Relaxed structures from a DFT study of these cases:
- (benzene)(1,3-cyclohexadiene)ruthenium adsorbed on a full inhibitor layer of bis(dimethylamino)dimethylsilane (bound by SiMe2(NMe2)2 → SiC6H17N2* + ½ H2; 1.9 per nm²) on bare Ru(0001)
- the reaction Ru(C6H6)(chd) → C12H13Ru* + H* (by C-H scission; Ru(C6H6)(chd) = (benzene)(1,3-cyclohexadiene)ruthenium) at a full inhibitor layer of bis(dimethylamino)dimethylsilane (bound by SiMe2(NMe2)2 → SiC6H17N2* + ½ H2; 1.9 per nm²) on bare Ru(0001)
- the reaction Ru(C6H6)(chd) → Ru(chd)* + C6H6* (Ru(C6H6)(chd) = (benzene)(1,3-cyclohexadiene)ruthenium) at a full inhibitor layer of bis(dimethylamino)dimethylsilane (bound by SiMe2(NMe2)2 → SiC6H17N2* + ½ H2; 1.9 per nm²) on bare Ru(0001)
- the reaction [C6H17N2Si]* + Ru(C6H6)(chd) → [C6H17N2Si]Ru(C6H6)* + chd (Ru(C6H6)(chd) = (benzene)(1,3-cyclohexadiene)ruthenium) at a full inhibitor layer of bis(dimethylamino)dimethylsilane (bound by SiMe2(NMe2)2 → SiC6H17N2* + ½ H2; 1.9 per nm²) on bare Ru(0001)
- (benzene)(1,3-cyclohexadiene)ruthenium adsorbed on a full inhibitor layer of bis(dimethylamino)dimethylsilane (bound by SiMe2(NMe2)2 → SiC6H17N2* + ½ H2; 1.9 per nm²), less one molecule per cell, on bare Ru(0001)
- the reaction Ru(C6H6)(chd) → C12H13Ru* + H* (by C-H scission; Ru(C6H6)(chd) = (benzene)(1,3-cyclohexadiene)ruthenium) at a full inhibitor layer of bis(dimethylamino)dimethylsilane (bound by SiMe2(NMe2)2 → SiC6H17N2* + ½ H2; 1.9 per nm²), less one molecule per cell, on bare Ru(0001)

They can include metastable forms and reference structures, such as a clean host or a free molecule. Learned potentials proposed many of the starting structures, and made any amorphous part.

A slab (C30H65N6Ru101Si3), relaxed in r2SCAN+rVV10 with the first 50 atoms held:
205
Lattice="13.485 0 0 -6.7425 11.6784 0 0 0 30" pbc="T T F"
Ru 0 1.557 6
Ru 2.697 1.557 6
Ru 5.394 1.557 6
Ru 8.091 1.557 6
Ru 10.788 1.557 6
Ru -1.349 3.893 6
Ru 1.348 3.893 6
Ru 4.045 3.893 6
Ru 6.742 3.893 6
Ru 9.439 3.893 6
Ru -2.697 6.229 6
Ru 0 6.229 6
Ru 2.697 6.229 6
Ru 5.394 6.229 6
Ru 8.091 6.229 6
Ru -4.046 8.564 6
Ru -1.349 8.564 6
Ru 1.348 8.564 6
Ru 4.045 8.564 6
Ru 6.742 8.564 6
Ru -5.394 10.9 6
Ru -2.697 10.9 6
Ru 0 10.9 6
Ru 2.697 10.9 6
Ru 5.394 10.9 6
Ru 1.348 0.779 8.126
Ru 4.045 0.779 8.126
Ru 6.742 0.779 8.126
Ru 9.439 0.779 8.126
Ru 12.136 0.779 8.126
Ru 0 3.114 8.126
Ru 2.697 3.114 8.126
Ru 5.394 3.114 8.126
Ru 8.091 3.114 8.126
Ru 10.788 3.114 8.126
Ru -1.349 5.45 8.126
Ru 1.348 5.45 8.126
Ru 4.045 5.45 8.126
Ru 6.742 5.45 8.126
Ru 9.439 5.45 8.126
Ru -2.697 7.786 8.126
Ru 0 7.786 8.126
Ru 2.697 7.786 8.126
Ru 5.394 7.786 8.126
Ru 8.091 7.786 8.126
Ru -4.046 10.121 8.126
Ru -1.349 10.121 8.126
Ru 1.348 10.121 8.126
Ru 4.045 10.121 8.126
Ru 6.742 10.121 8.126
Ru 5.389 1.55 10.243
Ru 2.695 1.558 10.242
Ru 8.093 1.564 10.238
Ru 10.791 1.569 10.248
Ru -1.364 3.889 10.228
Ru 1.35 3.891 10.245
Ru 4.063 3.89 10.241
Ru 2.7 6.23 10.244
Ru 5.405 6.225 10.229
Ru -1.359 8.564 10.246
Ru 1.356 8.57 10.244
Ru 6.739 8.558 10.241
Ru 0.008 10.897 10.248
Ru 2.713 10.904 10.227
Ru -0.002 1.552 10.253
Ru 6.736 3.897 10.272
Ru 9.444 3.885 10.252
Ru -2.701 6.233 10.271
Ru -0.014 6.23 10.268
Ru 8.076 6.219 10.253
Ru -4.06 8.554 10.258
Ru 4.047 8.577 10.264
Ru -5.387 10.904 10.25
Ru -2.705 10.9 10.27
Ru 5.381 10.892 10.275
Ru 1.337 0.79 12.287
Ru 4.034 0.765 12.282
Ru 6.745 0.767 12.255
Ru 9.433 0.815 12.287
Ru 12.165 0.773 12.288
Ru -0.011 3.104 12.304
Ru 2.713 3.124 12.302
Ru 8.137 3.116 12.282
Ru -1.363 5.438 12.324
Ru 3.996 5.424 12.291
Ru 9.416 5.42 12.283
Ru 1.355 5.489 12.269
Ru -2.698 7.789 12.331
Ru 0.035 7.8 12.312
Ru 2.699 7.759 12.279
Ru 5.391 7.775 12.296
Ru 1.314 10.094 12.299
Ru -1.334 10.163 12.287
Ru 6.73 10.174 12.3
Ru 5.425 3.027 12.358
Ru 10.824 3.134 12.42
Ru 6.712 5.467 12.384
Ru 8.107 7.777 12.357
Ru -4.069 10.128 12.354
Ru 3.97 10.159 12.474
H 5.413 9.369 13.288
C -1.349 3.816 14.047
H -0.207 3.556 14.107
C -4.396 8.427 14.06
C 3.333 4.651 14.178
H -1.325 4.97 14.187
C 0.53 9.429 14.166
H 2.884 3.61 14.258
H 0.22 8.345 14.308
H 8.948 0.49 14.356
H 4.943 7.172 14.401
H -0.323 10.015 14.544
H -5.664 10.194 14.516
N 5.474 2.782 14.647
H 7.581 2.972 14.603
H -3.158 6.669 14.626
H 2.893 7.285 14.606
C -4.664 9.767 14.605
H 4.794 0.797 14.721
H 10.704 0.833 14.657
H 2.611 5.269 14.72
N 6.308 5.574 14.657
C -3.268 7.749 14.707
N 3.426 10.47 14.748
H 6.971 1.335 14.792
H 6.621 7.648 14.84
C 9.851 0.213 14.943
H 0.729 1.962 14.911
H 8.216 4.68 14.859
H 3.514 1.986 14.986
Si 4.954 4.437 15.045
C 5.825 6.923 15.013
C 6.81 2.377 15.092
C 4.557 1.76 15.197
Si 2 9.47 15.312
H 5.411 10.891 15.303
H 9.474 2.809 15.406
C 7.57 5.358 15.407
H 0.313 5.476 15.438
C -3.721 10.468 15.436
H 8.092 6.312 15.494
C -2.343 8.449 15.54
H 4.958 9.19 15.469
C 2.621 7.747 15.566
C 4.609 10.209 15.599
C -2.53 9.827 15.827
H -3.935 11.48 15.752
C 0.499 1.642 15.931
Si -1.692 3.394 15.852
H 9.617 0.433 15.994
H 0.69 0.561 15.977
H 1.815 7.152 15.993
H -1.494 7.921 15.959
H 5.518 6.981 16.066
H 6.919 2.453 16.185
H 3.486 7.676 16.222
H 0.1 11.414 16.159
H 4.699 1.659 16.283
N -0.887 1.903 16.281
C 9.989 3.223 16.273
H 7.391 4.971 16.418
H 9.587 4.218 16.462
C 0.096 5.446 16.509
Ru -4.255 8.666 16.549
H -1.834 10.338 16.478
H 1.21 2.128 16.625
H 4.372 10.385 16.657
N -1.157 4.778 16.773
C 4.692 4.523 16.909
H 0.042 6.486 16.863
N 1.515 10.047 16.879
H 0.957 4.98 17.021
H 9.766 2.601 17.141
C 0.622 11.162 17.082
H 3.923 3.795 17.18
H 4.308 5.501 17.211
H 6.705 9.692 17.323
H 7.893 0.389 17.424
H 5.577 4.313 17.514
H 6.937 7.187 17.471
H 12.59 0.281 17.613
C 12.329 1.345 17.599
C 7.707 7.861 17.823
C 7.591 9.288 17.813
H -0.132 10.925 17.847
H 11.275 1.432 17.864
H 2.82 8.808 17.974
C 2.171 9.671 18.116
C -1.53 4.9 18.17
H 9.249 6.326 18.176
C 8.986 7.379 18.224
H -0.564 1.83 18.391
H -2.467 4.38 18.371
H -1.668 5.956 18.438
H 2.783 10.491 18.525
C -3.579 8.425 18.557
H -2.535 8.134 18.669
H -5.315 11.156 18.678
H -0.765 4.488 18.847
H 1.427 9.409 18.88
C -5.384 10.107 18.982
C -4.012 9.585 19.431
H -3.26 10.376 19.368
H 7.38 10.074 19.81
H -4.035 9.267 20.482

A slab (C18H51N6Ru100Si3), relaxed in r2SCAN+rVV10 with the first 50 atoms held:
178
Lattice="13.485 0 0 -6.7425 11.6784 0 0 0 25" pbc="T T F"
Ru 0 1.557 6
Ru 2.697 1.557 6
Ru 5.394 1.557 6
Ru 8.091 1.557 6
Ru 10.788 1.557 6
Ru -1.349 3.893 6
Ru 1.348 3.893 6
Ru 4.045 3.893 6
Ru 6.742 3.893 6
Ru 9.439 3.893 6
Ru -2.697 6.229 6
Ru 0 6.229 6
Ru 2.697 6.229 6
Ru 5.394 6.229 6
Ru 8.091 6.229 6
Ru -4.046 8.564 6
Ru -1.349 8.564 6
Ru 1.348 8.564 6
Ru 4.045 8.564 6
Ru 6.742 8.564 6
Ru -5.394 10.9 6
Ru -2.697 10.9 6
Ru 0 10.9 6
Ru 2.697 10.9 6
Ru 5.394 10.9 6
Ru 1.348 0.779 8.126
Ru 4.045 0.779 8.126
Ru 6.742 0.779 8.126
Ru 9.439 0.779 8.126
Ru 12.136 0.779 8.126
Ru 0 3.114 8.126
Ru 2.697 3.114 8.126
Ru 5.394 3.114 8.126
Ru 8.091 3.114 8.126
Ru 10.788 3.114 8.126
Ru -1.349 5.45 8.126
Ru 1.348 5.45 8.126
Ru 4.045 5.45 8.126
Ru 6.742 5.45 8.126
Ru 9.439 5.45 8.126
Ru -2.697 7.786 8.126
Ru 0 7.786 8.126
Ru 2.697 7.786 8.126
Ru 5.394 7.786 8.126
Ru 8.091 7.786 8.126
Ru -4.046 10.121 8.126
Ru -1.349 10.121 8.126
Ru 1.348 10.121 8.126
Ru 4.045 10.121 8.126
Ru 6.742 10.121 8.126
Ru 5.39 1.549 10.243
Ru 8.091 1.566 10.241
Ru -1.365 3.888 10.228
Ru 1.351 3.887 10.246
Ru 4.063 3.889 10.244
Ru 9.441 3.888 10.247
Ru 2.701 6.229 10.245
Ru 5.407 6.231 10.237
Ru -1.359 8.563 10.237
Ru 1.353 8.568 10.242
Ru 6.742 8.57 10.245
Ru 0.007 10.899 10.244
Ru 2.711 10.9 10.236
Ru -0.002 1.551 10.257
Ru 2.697 1.557 10.253
Ru 10.793 1.568 10.252
Ru 6.738 3.9 10.272
Ru -2.701 6.234 10.263
Ru -0.016 6.227 10.271
Ru 8.084 6.223 10.26
Ru -4.045 8.562 10.26
Ru 4.048 8.58 10.262
Ru -5.399 10.899 10.265
Ru -2.705 10.9 10.268
Ru 5.384 10.892 10.267
Ru 4.032 0.744 12.295
Ru 1.351 0.76 12.303
Ru 6.745 0.761 12.258
Ru 9.429 0.812 12.29
Ru 12.172 0.759 12.291
Ru -0.01 3.11 12.303
Ru 2.717 3.123 12.305
Ru 8.14 3.118 12.281
Ru -1.379 5.45 12.332
Ru 4.004 5.426 12.296
Ru 1.355 5.484 12.269
Ru 9.419 5.472 12.298
Ru -2.724 7.791 12.304
Ru 0.02 7.802 12.321
Ru 2.712 7.758 12.276
Ru 5.391 7.807 12.284
Ru 8.127 7.799 12.293
Ru -4.076 10.111 12.315
Ru -1.367 10.139 12.3
Ru 1.299 10.091 12.301
Ru 6.755 10.136 12.311
Ru 5.427 3.025 12.365
Ru 10.822 3.13 12.414
Ru 6.726 5.468 12.383
Ru 3.985 10.14 12.416
C -1.368 3.821 14.037
H -0.217 3.597 14.084
C 3.407 4.685 14.209
H -1.392 4.973 14.192
C 0.514 9.35 14.152
H 9.009 0.482 14.325
H 2.968 3.645 14.28
H 0.256 8.25 14.302
H 4.98 7.181 14.442
H 10.776 0.79 14.646
H 7.627 2.952 14.552
N 6.39 5.612 14.648
H 2.927 7.266 14.633
H -0.359 9.891 14.552
N 5.518 2.799 14.652
H 6.682 7.699 14.668
N 3.462 10.431 14.677
H 4.801 0.821 14.782
H 7.002 1.335 14.841
H 2.687 5.301 14.754
C 9.911 0.175 14.905
H 3.55 2.035 15.05
H 0.908 2.272 14.968
H 8.217 4.6 15.039
C 5.922 6.971 14.974
C 6.857 2.392 15.088
Si 5.036 4.467 15.057
H 5.476 10.82 15.145
C 4.594 1.798 15.241
H 8.281 6.336 15.194
H 5.009 9.125 15.278
Si 2.011 9.456 15.269
H 0.295 5.454 15.387
C 7.661 5.458 15.392
H 9.517 2.71 15.464
C 4.681 10.139 15.465
C 2.654 7.749 15.582
Si -1.644 3.35 15.842
H 0.991 0.772 15.869
C 0.653 1.814 15.926
H 9.657 0.369 15.956
H 1.857 7.16 16.032
H 5.741 7.092 16.053
H -0.111 11.209 16.066
N -0.782 1.862 16.173
H 6.993 2.525 16.172
H 3.525 7.71 16.235
H 4.757 1.719 16.325
C 10.054 3.12 16.319
C 0.049 5.521 16.45
H 9.633 4.1 16.544
H 7.486 5.381 16.473
H 4.506 10.283 16.539
H 1.23 2.315 16.723
H -0.168 6.578 16.666
N -1.088 4.698 16.785
N 1.511 10.097 16.8
C 4.827 4.561 16.925
H 0.951 5.246 17.023
C 0.47 11.083 16.978
H 9.88 2.477 17.182
H 4.022 3.882 17.22
H 4.519 5.561 17.238
H 7.62 0.389 17.258
H 12.845 0.169 17.399
C 12.415 1.175 17.423
H 5.717 4.291 17.498
H 11.342 1.071 17.584
H -0.221 10.777 17.775
H 2.995 9.104 17.915
C 2.26 9.901 18.024
C -1.454 4.834 18.179
H -0.639 1.688 18.299
H 2.795 10.814 18.334
H -2.304 4.196 18.424
H -1.735 5.87 18.41
H 1.587 9.626 18.846
H -0.627 4.563 18.854

A slab (C30H65N6Ru101Si3), relaxed in r2SCAN+rVV10 with the first 50 atoms held:
205
Lattice="13.485 0 0 -6.7425 11.6784 0 0 0 30" pbc="T T F"
Ru 0 1.557 6
Ru 2.697 1.557 6
Ru 5.394 1.557 6
Ru 8.091 1.557 6
Ru 10.788 1.557 6
Ru -1.349 3.893 6
Ru 1.348 3.893 6
Ru 4.045 3.893 6
Ru 6.742 3.893 6
Ru 9.439 3.893 6
Ru -2.697 6.229 6
Ru 0 6.229 6
Ru 2.697 6.229 6
Ru 5.394 6.229 6
Ru 8.091 6.229 6
Ru -4.046 8.564 6
Ru -1.349 8.564 6
Ru 1.348 8.564 6
Ru 4.045 8.564 6
Ru 6.742 8.564 6
Ru -5.394 10.9 6
Ru -2.697 10.9 6
Ru 0 10.9 6
Ru 2.697 10.9 6
Ru 5.394 10.9 6
Ru 1.348 0.779 8.126
Ru 4.045 0.779 8.126
Ru 6.742 0.779 8.126
Ru 9.439 0.779 8.126
Ru 12.136 0.779 8.126
Ru 0 3.114 8.126
Ru 2.697 3.114 8.126
Ru 5.394 3.114 8.126
Ru 8.091 3.114 8.126
Ru 10.788 3.114 8.126
Ru -1.349 5.45 8.126
Ru 1.348 5.45 8.126
Ru 4.045 5.45 8.126
Ru 6.742 5.45 8.126
Ru 9.439 5.45 8.126
Ru -2.697 7.786 8.126
Ru 0 7.786 8.126
Ru 2.697 7.786 8.126
Ru 5.394 7.786 8.126
Ru 8.091 7.786 8.126
Ru -4.046 10.121 8.126
Ru -1.349 10.121 8.126
Ru 1.348 10.121 8.126
Ru 4.045 10.121 8.126
Ru 6.742 10.121 8.126
Ru -0.017 1.556 10.241
Ru 2.698 1.568 10.232
Ru -1.343 3.886 10.231
Ru 1.337 3.9 10.249
Ru 4.043 3.897 10.226
Ru 9.445 3.895 10.239
Ru -2.686 6.212 10.248
Ru 2.701 6.222 10.249
Ru 5.394 6.212 10.239
Ru 8.088 6.217 10.25
Ru -1.345 8.578 10.243
Ru 4.039 8.572 10.242
Ru 6.746 8.573 10.249
Ru -5.402 10.898 10.235
Ru -2.684 10.908 10.239
Ru 2.703 10.908 10.234
Ru 8.088 1.545 10.266
Ru 5.382 1.558 10.26
Ru 10.795 1.553 10.28
Ru 6.729 3.892 10.257
Ru -0.004 6.216 10.266
Ru -4.05 8.567 10.251
Ru 1.346 8.559 10.261
Ru -0.009 10.899 10.283
Ru 5.405 10.915 10.258
Ru 1.321 0.8 12.291
Ru 9.415 0.789 12.311
Ru -0.008 3.149 12.289
Ru 5.359 3.121 12.31
Ru 8.099 3.098 12.281
Ru 10.771 3.144 12.29
Ru 2.678 3.161 12.271
Ru 1.355 5.408 12.303
Ru 9.444 5.415 12.271
Ru 4.04 5.505 12.332
Ru -2.69 7.728 12.286
Ru 0.006 7.775 12.31
Ru 2.685 7.801 12.298
Ru 5.378 7.792 12.28
Ru 8.097 7.753 12.263
Ru 1.476 10.071 12.332
Ru 4.052 10.114 12.278
Ru 6.698 10.102 12.334
Ru 4.031 0.79 12.365
Ru 12.116 0.821 12.42
Ru 6.736 0.928 12.37
Ru 6.781 5.434 12.36
Ru -1.345 5.485 12.401
Ru -4.039 10.038 12.38
Ru -1.39 10.075 12.36
C 4.343 6.792 14.108
C -1.541 6.768 14.159
H -2.45 7.466 14.229
H 5.059 7.691 14.176
Ru 0.25 10.905 14.201
C -5.511 10.707 14.269
C 1.406 0.453 14.392
H -0.671 7.448 14.352
C -3.085 10.384 14.413
C 3.87 0.142 14.464
C 2.731 0.985 14.452
C -4.396 9.832 14.478
H 6.963 10.321 14.511
H 4.438 11.384 14.537
C 11.575 0.744 14.583
H 10.68 1.391 14.615
N 6.919 5.549 14.619
H 8.624 6.773 14.597
H 3.435 7.217 14.575
H 7.351 3.48 14.703
H 7.071 7.664 14.662
H -2.245 9.758 14.706
H 0.572 1.025 14.756
H 2.851 2.005 14.768
H -4.542 8.826 14.84
H 4.793 0.502 14.906
H 8.735 4.556 14.931
H -1.29 3.63 14.959
H 2.423 3.63 15.028
C 7.614 6.785 15.026
H 10.479 3.769 15.241
N 4.523 4.013 15.192
C 7.681 4.411 15.171
H 2.841 5.279 15.227
Si 5.236 5.6 15.21
H 1.019 6.435 15.276
H 2.752 11.354 15.307
H 5.823 2.371 15.436
H 1.895 8.995 15.435
H 0.522 2.768 15.501
C 3.129 4.281 15.545
C -2.03 4.027 15.658
C 1.765 11.149 15.686
H 7.877 1.51 15.768
Si -1.777 5.859 15.823
C 1.277 9.819 15.771
C 7.564 0.488 15.954
C 5.068 2.923 15.994
H -0.518 8.672 15.955
H 5.273 8.824 16.005
C -0.107 9.672 16.039
H 7.719 6.855 16.113
H 4.271 2.223 16.245
H 7.572 4.34 16.26
H 3.94 9.929 16.327
Si 12.072 0.645 16.41
C 0.94 6.457 16.369
H -2.691 8.458 16.398
C 0.678 2.634 16.573
H -1.91 3.513 16.615
H 2.974 4.199 16.627
H 1.727 2.354 16.736
N -3.156 6.434 16.721
H 1.364 7.403 16.731
C 4.911 9.601 16.695
H 1.56 5.655 16.779
N -0.422 6.303 16.805
H 7.517 9.441 16.761
H -1.847 10.68 16.777
N 5.838 10.7 16.781
H 5.504 3.261 16.946
H 9.865 1.712 16.979
H 0.523 3.62 17.041
C 5.269 6.119 17.019
C -0.792 10.564 17.045
C 6.634 0.258 17.13
N -0.194 1.645 17.127
C -3.194 7.824 17.127
H 5.889 1.046 17.216
H 5.804 7.049 17.204
H -4.23 8.176 17.217
H -5.646 11.112 17.236
C 7.115 10.301 17.316
H 9.655 4.552 17.385
H 4.243 6.268 17.371
C 10.53 0.988 17.454
H 9.94 0.096 17.666
H 5.717 5.347 17.652
C 9.613 5.603 17.667
H 8.556 5.898 17.725
H 4.748 9.12 17.672
H 7.241 0.319 18.044
H -0.792 10.072 18.027
H -2.711 7.993 18.103
C -0.481 6.228 18.249
H 10.841 1.409 18.414
H 7.047 9.995 18.374
C -0.007 1.547 18.562
H 0.139 5.405 18.639
H -1.5 6.072 18.597
H 10.011 5.694 18.691
H -0.105 7.158 18.701
H 1.05 1.368 18.806
H 12.901 0.723 18.982
H -0.31 2.474 19.074

A slab (C30H65N6Ru101Si3), relaxed in r2SCAN+rVV10 with the first 50 atoms held:
205
Lattice="13.485 0 0 -6.7425 11.6784 0 0 0 30" pbc="T T F"
Ru 0 1.557 6
Ru 2.697 1.557 6
Ru 5.394 1.557 6
Ru 8.091 1.557 6
Ru 10.788 1.557 6
Ru -1.349 3.893 6
Ru 1.348 3.893 6
Ru 4.045 3.893 6
Ru 6.742 3.893 6
Ru 9.439 3.893 6
Ru -2.697 6.229 6
Ru 0 6.229 6
Ru 2.697 6.229 6
Ru 5.394 6.229 6
Ru 8.091 6.229 6
Ru -4.046 8.564 6
Ru -1.349 8.564 6
Ru 1.348 8.564 6
Ru 4.045 8.564 6
Ru 6.742 8.564 6
Ru -5.394 10.9 6
Ru -2.697 10.9 6
Ru 0 10.9 6
Ru 2.697 10.9 6
Ru 5.394 10.9 6
Ru 1.348 0.779 8.126
Ru 4.045 0.779 8.126
Ru 6.742 0.779 8.126
Ru 9.439 0.779 8.126
Ru 12.136 0.779 8.126
Ru 0 3.114 8.126
Ru 2.697 3.114 8.126
Ru 5.394 3.114 8.126
Ru 8.091 3.114 8.126
Ru 10.788 3.114 8.126
Ru -1.349 5.45 8.126
Ru 1.348 5.45 8.126
Ru 4.045 5.45 8.126
Ru 6.742 5.45 8.126
Ru 9.439 5.45 8.126
Ru -2.697 7.786 8.126
Ru 0 7.786 8.126
Ru 2.697 7.786 8.126
Ru 5.394 7.786 8.126
Ru 8.091 7.786 8.126
Ru -4.046 10.121 8.126
Ru -1.349 10.121 8.126
Ru 1.348 10.121 8.126
Ru 4.045 10.121 8.126
Ru 6.742 10.121 8.126
Ru 2.685 1.564 10.235
Ru 5.386 1.568 10.239
Ru 8.091 1.553 10.249
Ru -1.35 3.897 10.246
Ru 4.041 3.891 10.226
Ru 5.394 6.212 10.25
Ru -4.061 8.572 10.246
Ru -1.346 8.596 10.247
Ru 1.348 8.553 10.24
Ru 4.038 8.567 10.236
Ru 6.744 8.569 10.249
Ru -5.395 10.904 10.233
Ru -2.685 10.908 10.227
Ru 2.705 10.908 10.228
Ru 5.404 10.903 10.237
Ru -0.019 1.548 10.267
Ru 10.793 1.548 10.282
Ru 1.34 3.901 10.278
Ru 6.734 3.904 10.258
Ru 9.453 3.904 10.26
Ru -2.691 6.215 10.25
Ru -0.009 6.221 10.268
Ru 2.699 6.219 10.254
Ru 8.083 6.224 10.264
Ru -0.007 10.9 10.267
Ru 9.394 0.762 12.309
Ru 6.747 0.912 12.331
Ru -0.006 3.147 12.299
Ru 5.404 3.12 12.28
Ru 8.099 3.116 12.279
Ru 10.755 3.119 12.313
Ru 2.702 3.156 12.285
Ru 1.348 5.43 12.312
Ru 9.433 5.433 12.289
Ru -2.709 7.765 12.267
Ru -0.018 7.801 12.303
Ru 2.697 7.796 12.291
Ru 5.382 7.789 12.282
Ru 8.082 7.79 12.276
Ru 1.464 10.07 12.314
Ru 4.048 10.142 12.277
Ru 6.739 10.138 12.281
Ru 1.315 0.807 12.365
Ru 4.079 0.833 12.366
Ru 12.103 0.807 12.404
Ru 6.759 5.433 12.395
Ru -1.347 5.533 12.417
Ru 4.041 5.493 12.355
Ru -4.028 10.079 12.364
Ru -1.342 10.144 12.352
C 4.238 6.777 14.089
C -1.506 7.021 14.072
H -2.497 7.632 14.129
H 5.006 7.646 14.152
H -0.71 7.822 14.205
Ru 0.582 11.023 14.264
C 4.154 0.107 14.444
C 1.919 1.181 14.432
C 3.371 1.289 14.438
C 12.017 1.686 14.437
C -4.627 10.357 14.446
C -3.207 10.474 14.413
C -5.432 11.568 14.406
H 11.08 2.291 14.472
H -0.656 2.452 14.45
H 3.325 7.26 14.496
H 5.053 10.527 14.45
H 8.294 4.048 14.724
N 6.769 5.492 14.737
H 8.684 6.385 14.721
H 7.33 7.536 14.684
H 5.171 0.158 14.822
H 3.836 2.201 14.798
H 2.561 4.449 14.815
H -2.607 9.648 14.771
H -6.444 11.493 14.774
H 1.348 1.992 14.866
H -5.065 9.465 14.882
H 1.235 6.184 14.957
H 9.903 0.042 15.149
H 8.276 1.906 15.106
H 6.668 3.414 15.061
C 7.683 6.59 15.116
H 1.081 7.912 15.211
C 7.35 4.242 15.252
H -1.428 4.057 15.405
H 10.362 4.495 15.382
Si 5.099 5.777 15.396
H 6.118 9.446 15.355
C 5.2 10.057 15.435
C 7.963 0.974 15.559
H 4.369 9.358 15.602
C 2.176 11.61 15.584
C 1.098 6.949 15.735
C 2.897 4.198 15.827
N 4.345 4.301 15.934
C -2.182 4.652 15.917
Si -1.647 6.41 15.857
H 2.337 9.467 15.861
H 2.59 3.173 16.046
C 1.709 10.337 15.993
H 6.041 1.618 16.202
H 7.757 6.7 16.201
Si 12.113 1.092 16.267
H 7.569 4.31 16.329
C 0.339 10.229 16.335
H 1.983 6.937 16.376
N -0.089 6.715 16.533
H -1.966 9.132 16.541
H -0.032 9.229 16.528
N 5.278 11.053 16.455
C 6.889 1.064 16.613
H 2.377 4.839 16.551
H 9.96 2.358 16.726
N -2.828 7.246 16.832
H 5.72 7.791 16.786
H -2.293 4.287 16.935
C 5.303 6.801 16.963
H -5.776 11.309 17.017
N 0.092 1.538 17.112
H -1.401 11.272 17.053
C -0.312 11.354 17.114
H 2.121 0.953 17.214
C 4.737 3.799 17.249
C -2.613 8.618 17.245
C 10.704 1.816 17.308
H 4.433 2.75 17.341
H -3.562 9.169 17.289
H -0.352 3.584 17.386
H 5.814 3.847 17.4
H 9.494 5.584 17.417
H 4.316 6.938 17.418
C 1.12 0.595 17.499
H 7.263 1.668 17.452
H 5.931 6.306 17.71
H 10.187 0.987 17.798
C 0.233 2.785 17.838
H 1.279 3.112 17.835
C -3.685 6.563 17.782
C 5.234 10.502 17.794
C 0.125 6.672 17.965
H 8.893 7.153 17.963
H 6.066 9.806 17.975
H 4.298 9.951 17.966
H 11.073 2.482 18.09
H 4.251 4.356 18.065
H -2.142 8.686 18.24
H -0.06 11.238 18.176
H 0.822 5.872 18.254
H 0.53 7.621 18.346
H -0.819 6.486 18.481
H 5.305 11.295 18.54
H 1.126 0.434 18.589
H -3.199 6.426 18.764
H -0.07 2.69 18.894
